Relaxed structures from a DFT study of these cases:
- an O vacancy near the interface of amorphous Al2O3 on amorphous InGa3Zn2O8
- an O vacancy with added H near the interface of amorphous Al2O3 on amorphous InGa3Zn2O8

They can include metastable forms and reference structures, such as a clean host or a free molecule. Learned potentials proposed many of the starting structures, and made any amorphous part.

A periodic cell (Al52Ga30HIn10O157Zn20, charge +1), relaxed in r2SCAN:
270
Lattice="11 0 0 0 11 0 0 0 25.3497" pbc="T T T"
Ga 8.364 3.892 0.222
O 7.858 9.375 0.233
O 0.288 9.905 0.283
In 2.522 3.901 0.417
Zn 7.544 0.33 0.707
Zn 3.611 0.681 0.686
O 5.614 7.187 0.741
Ga 9.584 9.099 0.925
Ga 5.546 5.231 0.962
Ga 3.435 7.333 1.012
O 5.785 3.197 1.203
O 3.686 5.461 1.171
O 8.938 5.457 1.156
In 10.97 6.191 1.248
O 1.512 7.723 1.21
O 8.983 2.817 1.609
O 2.984 2.298 1.674
Zn 10.931 2.874 1.683
O 3.288 10.105 1.73
O 0.36 0.992 1.767
Zn 1.437 9.71 1.902
O 8.974 10.564 2.13
O 6.257 0.367 2.183
O 0.754 4.477 2.341
O 9.854 7.803 2.33
Ga 6.028 2.112 2.622
Zn 8.289 6.419 2.741
O 6.003 5.506 2.809
O 3.925 7.817 2.79
O 7.249 7.999 3.128
Ga 10.272 0.394 3.154
Zn 8.689 3.701 3.252
Ga 5.613 7.282 3.342
Ga 3.845 9.873 3.449
In 7.27 10.019 3.45
Ga 2.803 2.023 3.453
O 0.361 9.842 3.6
O 7.268 2.491 3.939
O 4.629 2.559 3.862
Zn 4.738 4.591 3.891
O 0.927 6.731 3.91
Ga 10.691 8.087 3.961
O 2.866 0.359 4.132
Ga 1.24 4.824 4.084
O 9.994 1.869 4.292
O 8.735 5.264 4.29
Zn 2.777 7.149 4.318
O 5.408 9.777 4.401
O 1.738 2.958 4.585
O 3.085 5.224 4.689
O 8.63 10.708 4.906
O 2.937 8.922 5.043
Zn 1.592 10.363 5.109
Ga 8.289 1.552 5.203
O 5.162 7.225 5.181
Ga 5.462 2.475 5.557
O 5.882 4.284 5.622
O 10.03 8.028 5.653
Zn 10.704 2.902 5.849
O 0.499 4.706 5.836
Ga 4.609 8.864 5.967
O 6.63 1.174 6.104
In 7.806 5.01 6.162
Zn 4.793 5.86 6.424
O 8.719 2.91 6.504
In 2.429 3.884 6.527
Zn 10.723 6.336 6.571
O 4.031 2.457 6.744
In 9.084 9.601 6.652
O 0.544 10.337 6.674
O 4.514 10.461 6.995
O 7.058 9.179 7.184
O 0.95 2.466 7.432
Ga 6.294 10.837 7.365
O 9.151 5.778 7.488
O 1.262 7.075 7.519
Zn 1.541 0.607 7.73
O 6.314 5.964 7.686
Ga 0.837 8.79 7.736
O 3.611 5.118 7.762
O 4.194 8.048 7.782
O 8.816 0.294 8.004
Ga 4.425 1.936 8.455
In 8.004 2.246 8.47
O 10.102 8.987 8.507
O 6.114 1.191 8.695
Zn 2.845 6.728 8.699
In 6.161 7.836 8.741
Ga 3.842 9.795 8.668
O 3.132 0.761 8.912
O 2.01 9.562 8.876
Ga 5.424 4.846 8.977
Ga 0.355 2.736 9.192
Zn 8.789 5.105 9.222
O 7.102 4.009 9.328
O 9.625 3.205 9.511
O 5.461 9.704 9.619
O 0.224 0.883 9.707
O 4.475 3.312 9.668
Ga 9.618 10.848 9.658
O 1.581 3.968 9.825
Ga 9.535 7.947 9.915
O 4.859 6.331 9.982
O 7.776 7.498 9.968
Zn 1.877 0.06 10.364
O 9.962 6.242 10.441
Zn 6.304 0.202 10.538
O 8.223 0.903 10.518
O 2.04 6.955 10.6
Ga 3.054 3.371 10.826
O 9.873 9.482 11.006
In 0.715 5.419 11.173
H 7.274 4.215 11.348
O 2.965 9.815 11.306
O 2.435 1.779 11.539
In 9.221 2.369 11.635
Zn 7.912 6.526 11.684
Ga 4.475 6.384 11.78
O 8.013 4.46 11.946
Ga 2.196 8.293 11.89
O 5.319 1.011 12.013
O 10.876 3.55 11.963
O 3.532 4.702 12.034
O 6.128 6.91 12.425
Zn 3.694 0.145 12.498
O 10.354 1.004 12.868
Ga 1.127 1.553 12.865
Ga 9.911 9.152 12.86
O 3.52 7.488 12.961
O 8.542 7.885 12.999
O 0.661 8.331 13.019
O 0.533 5.624 13.286
Ga 6.173 1.83 13.374
O 2.027 0.075 13.532
O 8.042 2.146 13.542
O 5.981 3.664 13.561
Ga 6.768 8.273 13.556
Al 10.876 4.041 13.713
Zn 4.095 4.138 13.755
Al 7.79 4.058 13.76
O 6.585 10.07 13.769
O 1.236 2.908 14.063
Al 0.707 7.037 14.271
O 9.747 10.018 14.479
Ga 9.487 0.915 14.621
O 7.561 5.572 14.719
Al 3.769 7.494 14.809
O 4.248 5.701 14.998
O 5.532 1.375 15.096
O 5.819 7.607 15.082
O 3.421 9.29 15.093
O 2.12 6.768 15.232
Al 2.069 10.473 15.168
Al 6.498 10.857 15.318
O 10.378 7.285 15.361
O 3.307 3.434 15.489
Al 5.926 5.781 15.588
Al 8.804 6.507 15.708
Al 1.489 2.532 15.832
O 8.089 0.404 15.896
O 10.56 1.938 15.868
Al 2.57 5.13 15.881
O 2.33 0.98 16.038
Al 10.014 8.987 15.99
O 8.308 8.224 16.073
O 0.74 9.661 16.053
Al 4.82 2.701 16.161
O 0.856 4.275 16.151
O 5.899 4.108 16.418
Al 9.938 3.561 16.494
O 5.794 9.801 16.508
Al 6.646 8.209 16.732
Al 4.132 9.352 16.74
O 9.08 5.151 16.838
O 8.199 2.863 16.956
O 4.136 7.638 17.006
O 6.797 6.35 17.13
Al 7.411 4.411 17.336
Al 8.068 1.207 17.49
O 2.731 5.308 17.619
O 2.975 10.21 17.625
O 4.407 1.958 17.66
O 1.634 2.532 17.817
Al 1.233 9.62 17.786
Al 2.779 1.033 17.928
O 10.286 9.105 18.09
Al 2.983 6.977 18.164
O 1.512 7.949 18.229
O 6.635 0.605 18.32
O 10.39 3.446 18.278
Al 1.299 4.343 18.275
O 9.474 0.801 18.482
O 6.945 8.52 18.455
O 0.999 0.196 18.613
Al 0.035 1.794 18.604
O 0.218 5.719 18.581
Al 7.359 6.819 18.924
Al 9.577 5.046 19.012
Al 10.867 7.42 18.955
O 7.635 4.776 19.057
O 9.105 6.854 19.068
Al 5.242 1.552 19.212
Al 6.482 10.05 19.386
Al 9.568 10.232 19.35
O 4.828 9.343 19.643
O 3.514 0.927 19.665
O 3.568 6.805 19.794
O 1.979 4.249 20.049
O 6.076 2.905 20.125
O 6.062 6.425 20.069
O 8.069 10.064 20.221
O 0.576 1.879 20.302
Al 1.093 0.131 20.506
Al 6.233 4.691 20.53
O 5.825 0.453 20.619
Al 5.013 7.822 20.643
O 2.214 9.729 20.59
O 9.886 4.702 20.719
O 0.295 7.483 20.677
Al 3.892 10.462 20.683
Al 3.036 5.487 20.815
O 10.544 10.306 20.784
Al 1.419 3.047 21.246
O 4.467 4.593 21.382
Al 6.67 1.806 21.488
Al 1.837 8.143 21.543
Al 0.156 5.825 21.573
O 6.364 8.567 21.603
O 1.917 6.251 21.939
O 3.701 8.209 21.893
Al 7.712 9.565 21.894
O 8.347 2.343 21.976
O 7.276 4.883 22.032
O 2.787 2.437 22.248
Al 8.949 4.2 22.162
O 1.117 0.367 22.3
O 0.548 4 22.411
O 4.022 10.931 22.487
Al 10.725 10.163 22.61
Al 4.222 3.389 22.662
O 9.194 9.054 22.733
O 5.716 2.458 22.843
O 9.89 6.035 22.803
O 7.203 0.099 22.851
O 0.911 8.807 23.047
Al 2.586 0.819 23.056
Al 6.657 5.769 23.449
O 5.08 6.383 23.44
Al 8.54 1.358 23.469
Al 4.293 7.906 23.497
Al 5.474 10.802 23.536
Al 9.33 7.473 23.568
O 10.039 0.477 23.885
O 9.334 3.758 23.943
Al 0.098 3.984 24.077
O 7.658 7.111 24.054
O 5.465 9.14 24.15
O 4.109 3.491 24.422
O 2.17 0.567 24.713
O 2.965 8.014 24.654
Al 5.766 2.605 24.766
O 6.699 4.576 24.825
Al 1.137 8.387 24.795
O 5.187 0.869 24.91
O 7.59 1.924 24.868
O 0.974 5.18 25.014
O 10.34 7.712 25.011
O 0.569 2.608 25.089
Al 6.654 8.194 25.078
Al 0.456 0.761 25.236

A periodic cell (Al52Ga30HIn10O157Zn20, charge +3), relaxed in HSE06:
270
Lattice="11 0 0 0 11 0 0 0 25.3497" pbc="T T T"
O 7.91 9.347 0.233
Ga 8.395 4.019 0.289
O 0.344 9.893 0.294
In 2.595 3.894 0.463
O 5.619 7.12 0.642
Zn 7.599 0.301 0.661
Zn 3.675 0.679 0.747
Ga 9.637 9.084 0.942
Ga 5.583 5.207 1.002
Ga 3.5 7.314 0.998
O 9.03 5.543 1.094
O 5.915 3.204 1.221
O 3.732 5.443 1.186
O 1.582 7.722 1.198
In 0.071 6.208 1.296
O 9.107 2.841 1.497
O 3.065 2.303 1.712
Zn 0.046 2.876 1.659
O 0.442 1 1.76
O 3.356 10.088 1.75
Zn 1.515 9.653 1.917
O 9.044 10.551 2.122
O 6.344 0.374 2.17
O 0.844 4.473 2.325
O 9.928 7.803 2.329
Ga 6.101 2.104 2.655
Zn 8.355 6.405 2.737
O 6.056 5.518 2.82
O 4.003 7.791 2.76
O 7.293 7.995 3.027
Ga 10.36 0.363 3.126
Zn 8.867 3.511 3.247
Ga 5.675 7.296 3.37
In 7.336 10.001 3.428
Ga 2.886 2.023 3.496
Ga 3.917 9.861 3.466
O 0.433 9.835 3.597
O 0.995 6.732 3.839
O 7.369 2.45 3.938
O 4.713 2.563 3.895
Zn 4.81 4.6 3.932
Ga 10.755 8.082 3.97
O 2.953 0.354 4.141
Ga 1.3 4.833 4.078
O 10.027 1.827 4.237
O 8.869 5.158 4.153
Zn 2.848 7.129 4.293
O 5.493 9.718 4.378
O 1.778 2.948 4.586
O 3.132 5.206 4.686
O 8.634 10.644 4.949
O 3.02 8.903 5.003
Zn 1.684 10.342 5.119
Ga 8.323 1.469 5.222
O 5.217 7.202 5.177
Ga 5.466 2.469 5.63
O 5.969 4.269 5.649
O 10.036 7.994 5.617
Zn 10.771 2.873 5.804
O 0.525 4.707 5.792
In 7.966 4.783 5.964
Ga 4.672 8.834 5.979
O 6.652 1.18 6.137
O 8.813 2.795 6.485
In 2.435 3.898 6.522
Zn 4.929 5.87 6.466
Zn 10.729 6.317 6.603
In 9.04 9.502 6.691
O 0.632 10.298 6.67
O 4.031 2.472 6.777
O 4.54 10.433 6.978
O 7.022 9.137 7.235
O 0.93 2.534 7.446
O 9.12 5.644 7.366
Ga 6.31 10.818 7.372
O 1.314 7.024 7.481
Zn 1.412 0.66 7.742
O 3.639 5.103 7.731
Ga 0.883 8.748 7.712
O 6.289 6.038 7.843
O 4.204 8.032 7.75
O 8.741 0.203 8.075
O 10.127 8.768 8.356
Ga 4.369 1.867 8.481
In 7.954 2.195 8.497
Ga 3.815 9.77 8.629
O 6.034 1.104 8.719
Zn 2.855 6.752 8.694
O 3.063 0.668 8.849
Ga 5.206 4.784 8.944
Zn 8.018 5.409 8.886
In 6.103 7.846 8.859
O 6.839 3.856 8.981
O 2.032 9.378 8.953
Ga 0.188 2.781 9.159
O 0.166 0.874 9.577
O 9.494 3.205 9.581
O 4.284 3.248 9.691
O 5.371 9.626 9.708
Ga 9.492 0.015 9.804
Ga 9.576 7.92 9.834
O 1.361 3.959 9.927
O 7.873 7.192 9.866
O 4.715 6.27 9.992
Zn 1.782 10.993 10.293
O 8.102 1.025 10.543
Zn 6.234 0.189 10.576
Ga 2.852 3.28 10.793
O 10.234 6.532 10.785
O 2.181 6.873 10.822
O 9.718 9.492 10.915
O 2.76 9.82 11.395
O 2.291 1.686 11.499
In 0.753 5.344 11.469
In 9 2.71 11.666
Ga 4.02 6.345 11.686
Zn 8.515 6.285 11.682
O 7.865 4.52 11.906
O 5.194 0.887 12.047
O 3.056 4.674 12.042
Ga 2.056 8.316 12.011
O 10.76 3.606 12.366
Zn 3.55 0.116 12.535
O 5.865 6.513 12.511
O 10.255 1.054 12.621
Ga 9.787 9.05 12.729
Ga 0.998 1.501 12.827
Al 6.529 4.912 12.922
O 8.408 7.789 12.923
O 3.469 7.563 13.011
O 5.391 3.602 13.131
O 0.517 8.277 13.112
Ga 6.052 1.9 13.262
O 7.859 1.924 13.34
Ga 6.645 8.078 13.479
O 1.893 0.064 13.619
O 0.424 5.608 13.582
Zn 3.553 3.862 13.7
O 6.515 9.886 13.71
O 1.585 2.777 14.029
Al 0.182 3.931 14.127
Ga 9.213 0.992 14.221
O 9.662 10.094 14.23
Al 0.625 7.063 14.47
O 7.072 5.247 14.568
Al 3.764 7.526 14.779
O 5.556 1.413 15.049
H 7.948 5.056 15.013
O 4.194 5.709 15.047
O 10.092 2.605 15.112
O 5.762 7.593 15.088
O 3.321 9.312 15.174
Al 1.96 10.505 15.246
Al 6.476 10.826 15.167
O 2.126 6.902 15.335
O 3.413 3.428 15.621
O 10.393 7.47 15.628
Al 9.912 9.199 15.734
O 8.092 0.381 15.791
O 1.055 4.335 15.821
Al 5.837 5.748 15.773
Al 1.801 2.668 15.87
Al 2.636 5.26 15.895
O 9.092 5.096 16.051
O 2.212 0.999 16.162
Al 4.865 2.63 16.203
O 8.322 8.494 16.202
O 0.549 9.857 16.167
O 5.751 9.874 16.449
Al 9.386 3.467 16.482
Al 8.969 6.784 16.523
O 5.73 4.135 16.701
Al 6.595 8.305 16.707
Al 4.104 9.4 16.754
O 6.976 6.497 17.004
O 7.877 2.711 17.124
O 4.31 7.715 17.158
Al 8.011 0.994 17.449
O 2.832 5.367 17.649
O 4.364 1.819 17.656
O 2.913 10.176 17.69
O 1.585 2.679 17.841
Al 1.148 9.63 17.889
Al 2.734 0.981 18.002
Al 6.828 3.799 18.029
O 10.123 3.372 18.11
Al 3.098 7.037 18.214
O 1.576 7.91 18.189
O 6.593 0.501 18.31
O 9.476 0.742 18.428
Al 1.584 4.397 18.445
O 9.221 6.771 18.387
O 6.929 8.509 18.486
O 10.454 9.107 18.495
Al 10.988 1.866 18.63
O 0.308 5.584 18.63
O 1.014 0.312 18.654
Al 7.357 6.765 18.787
Al 10.996 7.383 18.917
O 7.81 4.888 18.973
Al 9.654 4.934 18.972
Al 5.206 1.557 19.239
Al 6.516 10.052 19.399
O 5.932 3.269 19.483
Al 9.573 10.26 19.485
O 3.497 0.889 19.749
O 4.892 9.42 19.789
O 3.619 6.821 19.868
O 6.09 6.395 19.982
O 2.126 4.263 20.158
O 0.552 2.006 20.311
O 8.05 10.037 20.298
Al 1.063 0.22 20.541
O 5.981 0.765 20.612
Al 6.13 4.737 20.613
O 2.081 9.709 20.558
O 9.887 4.764 20.698
O 0.243 7.41 20.675
Al 5.083 7.826 20.677
Al 3.753 10.359 20.754
Al 3.102 5.545 20.942
O 10.483 10.515 20.922
Al 1.486 3.054 21.312
O 4.501 4.555 21.433
Al 0.172 5.82 21.609
Al 1.792 8.169 21.574
O 6.446 8.398 21.659
Al 6.884 1.496 21.883
O 3.697 8.322 21.883
O 7.278 4.889 22.021
O 1.923 6.311 21.987
Al 7.709 9.495 21.971
O 8.461 2.353 22.057
Al 8.973 4.291 22.161
O 1.19 0.449 22.306
O 2.836 2.481 22.33
O 0.569 4.052 22.404
O 4.042 10.943 22.481
Al 4.3 3.373 22.737
Al 10.739 10.245 22.689
O 9.853 5.982 22.827
O 9.231 9.065 22.786
O 7.057 10.966 22.835
O 5.819 2.51 22.852
Al 2.647 0.851 23.101
O 0.922 8.862 23.052
O 5.064 6.367 23.274
Al 6.651 5.799 23.448
Al 4.3 7.893 23.478
Al 9.353 7.471 23.607
Al 5.432 10.738 23.598
Al 8.983 1.855 23.701
O 10.176 0.577 23.965
O 9.434 3.658 23.963
O 7.671 7.117 24.046
Al 0.216 4.008 24.101
O 5.457 9.092 24.186
O 4.201 3.49 24.476
O 2.982 7.97 24.627
O 2.258 0.53 24.739
O 7.647 1.902 24.843
Al 5.857 2.591 24.797
O 6.764 4.602 24.814
Al 1.176 8.387 24.801
O 5.215 0.877 24.908
O 1.055 5.195 25.032
O 10.407 7.699 25.001
O 0.707 2.613 25.06
Al 6.688 8.186 25.102
Al 0.574 0.744 25.289

A periodic cell (Al52Ga30In10O158Zn20), relaxed in r2SCAN:
270
Lattice="11 0 0 0 11 0 0 0 25.3497" pbc="T T T"
O 7.905 9.353 0.202
Ga 8.371 4.035 0.321
O 0.336 9.903 0.285
In 2.538 3.885 0.489
O 5.585 7.112 0.648
Zn 7.626 0.314 0.671
Zn 3.681 0.653 0.758
Ga 9.626 9.095 0.938
Ga 5.54 5.19 1.001
Ga 3.469 7.325 1.024
O 9.015 5.562 1.122
O 5.87 3.193 1.208
O 3.691 5.446 1.197
O 1.561 7.749 1.214
In 0.073 6.208 1.333
O 9.023 2.869 1.575
O 3.064 2.267 1.687
O 3.358 10.023 1.692
O 0.405 0.981 1.806
Zn 10.954 2.848 1.758
Zn 1.49 9.706 1.934
O 6.296 0.345 2.119
O 9.03 10.578 2.086
O 0.889 4.425 2.281
O 9.901 7.819 2.326
Ga 6.068 2.076 2.632
O 6.043 5.488 2.808
Zn 8.352 6.42 2.791
O 3.982 7.776 2.792
O 7.256 8.011 2.941
Ga 10.297 0.353 3.216
Zn 8.779 3.603 3.335
Ga 5.672 7.262 3.364
Ga 3.91 9.801 3.432
In 7.322 10.013 3.424
Ga 2.872 1.996 3.472
O 0.427 9.826 3.611
O 0.979 6.69 3.752
O 7.327 2.425 3.916
O 4.687 2.522 3.874
Zn 4.816 4.564 3.948
Ga 10.762 8.064 3.957
O 2.933 0.302 4.072
Ga 1.317 4.785 4.056
O 10.011 1.92 4.236
O 8.757 5.233 4.276
Zn 2.801 7.119 4.336
O 5.482 9.722 4.371
O 1.791 2.934 4.565
O 3.134 5.216 4.691
O 8.749 10.685 4.849
O 3.025 8.881 5.032
Zn 1.699 10.345 5.128
Ga 8.313 1.504 5.221
O 5.282 7.184 5.18
Ga 5.46 2.413 5.611
O 5.902 4.221 5.642
O 10.035 7.944 5.595
O 0.519 4.713 5.761
Zn 10.67 2.949 5.857
Ga 4.717 8.816 5.977
O 6.648 1.092 6.077
In 7.832 4.971 6.173
Zn 4.843 5.856 6.444
O 8.734 2.848 6.506
In 2.435 3.881 6.534
Zn 10.746 6.306 6.601
In 9.101 9.517 6.64
O 0.626 10.296 6.666
O 4.001 2.398 6.752
O 4.567 10.404 6.992
O 7.06 9.092 7.15
O 0.906 2.534 7.419
O 1.402 7.01 7.368
Ga 6.356 10.778 7.389
O 9.234 5.628 7.51
Zn 1.461 0.681 7.685
O 6.368 5.945 7.685
O 4.272 7.971 7.747
Ga 0.932 8.72 7.673
O 3.667 5.071 7.781
O 8.744 0.19 8.028
O 10.174 8.727 8.313
Ga 4.378 1.837 8.463
In 7.968 2.21 8.489
Ga 3.868 9.711 8.643
O 6.064 1.108 8.701
Zn 2.876 6.729 8.677
O 3.072 0.634 8.849
In 6.229 7.763 8.791
Ga 5.336 4.766 8.93
O 2.075 9.305 8.95
Ga 0.226 2.792 9.153
O 6.966 3.901 9.164
Zn 8.437 5.21 9.186
O 0.188 0.899 9.581
O 9.537 3.301 9.598
O 4.382 3.219 9.689
O 5.47 9.592 9.659
Ga 9.527 10.989 9.739
Ga 9.632 7.887 9.807
O 1.455 3.949 9.88
O 7.939 7.14 9.876
O 4.884 6.254 9.986
Zn 1.772 10.943 10.25
O 8.143 1.015 10.513
Zn 6.274 0.156 10.551
O 10.259 6.395 10.672
O 2.27 6.849 10.745
Ga 2.936 3.26 10.772
O 9.909 9.499 10.838
O 2.845 9.822 11.339
In 0.831 5.309 11.423
O 2.338 1.679 11.491
In 9.025 2.676 11.66
Ga 4.145 6.337 11.659
Zn 8.607 6.352 11.771
Ga 2.12 8.309 11.922
O 5.209 0.873 12.016
O 8.013 4.548 12.011
O 3.12 4.671 12.037
O 10.896 3.463 12.315
Zn 3.526 0.168 12.499
O 10.228 0.98 12.63
O 5.954 6.487 12.569
O 8.477 8.015 12.733
Ga 9.892 9.225 12.681
Ga 0.969 1.543 12.754
Al 6.624 4.897 12.97
O 3.514 7.547 12.959
O 0.573 8.286 13.034
Ga 6.052 1.872 13.248
O 5.462 3.611 13.187
O 7.855 1.905 13.334
O 0.338 5.574 13.53
O 1.849 0.049 13.554
Ga 6.783 8.041 13.551
Zn 3.617 3.925 13.715
O 6.548 9.858 13.764
O 1.561 2.721 14.061
Al 0.186 3.892 14.101
Ga 9.192 0.991 14.246
O 9.691 10.117 14.282
Al 0.596 7.061 14.371
O 8.01 6.259 14.475
O 7.081 5.128 14.719
Al 3.757 7.528 14.728
O 5.546 1.407 15.045
O 4.16 5.701 15.048
O 9.999 2.734 15.089
O 5.717 7.589 15.115
O 3.296 9.299 15.155
Al 1.929 10.49 15.182
Al 6.464 10.825 15.19
O 2.089 6.895 15.257
O 10.314 7.439 15.484
O 3.406 3.418 15.604
O 8.074 0.402 15.816
O 1.034 4.325 15.81
Al 5.771 5.78 15.847
Al 9.906 9.164 15.761
Al 1.807 2.646 15.87
Al 2.587 5.273 15.886
O 2.194 0.961 16.14
Al 8.754 6.707 16.093
O 0.561 9.806 16.149
Al 4.852 2.622 16.194
O 8.286 8.511 16.193
O 5.708 9.886 16.465
Al 9.406 3.5 16.57
O 5.691 4.138 16.711
Al 6.572 8.332 16.742
Al 4.066 9.381 16.746
O 9.188 5.176 16.806
O 6.936 6.529 17.049
O 7.88 2.728 17.158
O 4.26 7.699 17.178
Al 8.001 1.009 17.475
O 4.345 1.793 17.63
O 2.776 5.362 17.64
O 2.909 10.164 17.713
O 1.604 2.655 17.824
Al 1.135 9.62 17.877
Al 2.716 0.971 17.989
Al 6.808 3.816 18.03
O 10.18 3.324 18.175
Al 3.033 7.03 18.227
O 1.526 7.915 18.2
O 6.571 0.522 18.318
Al 1.486 4.394 18.422
O 10.419 9.132 18.45
O 9.452 0.728 18.458
O 6.903 8.579 18.496
O 0.276 5.64 18.602
O 1.004 0.292 18.655
Al 10.981 1.832 18.659
Al 9.572 5.047 18.854
Al 7.376 6.846 18.859
O 9.149 6.878 18.873
Al 10.908 7.407 18.966
O 7.687 4.883 19.089
Al 5.178 1.572 19.229
Al 6.487 10.089 19.427
O 5.875 3.252 19.455
Al 9.541 10.236 19.496
O 3.475 0.91 19.746
O 4.872 9.432 19.823
O 3.559 6.834 19.878
O 6.039 6.457 19.991
O 2.073 4.254 20.138
O 0.555 1.966 20.331
O 8.023 10.06 20.333
Al 6.185 4.767 20.541
Al 1.055 0.195 20.556
O 5.944 0.763 20.615
O 9.897 4.746 20.634
O 2.094 9.709 20.58
O 0.286 7.445 20.706
Al 5.046 7.835 20.704
Al 3.743 10.4 20.758
Al 3.084 5.519 20.921
O 10.479 10.477 20.924
Al 1.456 3.054 21.315
O 4.513 4.56 21.388
Al 0.151 5.813 21.565
Al 1.8 8.147 21.593
O 6.417 8.401 21.699
Al 6.862 1.496 21.887
O 3.683 8.283 21.921
O 8.45 2.338 22.046
O 7.282 4.891 22.003
O 1.913 6.255 22
Al 7.691 9.489 21.997
Al 8.987 4.292 22.106
O 1.18 0.44 22.324
O 2.826 2.494 22.32
O 0.508 4.012 22.414
O 4.02 10.942 22.492
Al 4.291 3.409 22.723
Al 10.731 10.237 22.707
O 5.803 2.524 22.846
O 9.837 5.985 22.794
O 9.22 9.06 22.799
O 7.028 10.964 22.843
Al 2.633 0.871 23.119
O 0.922 8.858 23.064
O 5.056 6.329 23.297
Al 6.655 5.778 23.441
Al 4.293 7.854 23.51
Al 9.344 7.457 23.61
Al 5.41 10.718 23.612
Al 8.967 1.871 23.705
O 10.154 0.582 23.969
O 9.395 3.672 23.97
Al 0.176 4.017 24.119
O 7.661 7.101 24.059
O 5.438 9.075 24.208
O 4.172 3.509 24.467
O 2.96 7.945 24.633
O 2.235 0.565 24.759
O 7.626 1.897 24.843
Al 5.829 2.598 24.791
O 6.748 4.588 24.811
Al 1.163 8.382 24.814
O 5.177 0.886 24.887
O 1.025 5.226 25.012
O 10.396 7.694 25.001
O 0.64 2.625 25.104
Al 6.68 8.174 25.129
Al 0.547 0.761 25.324
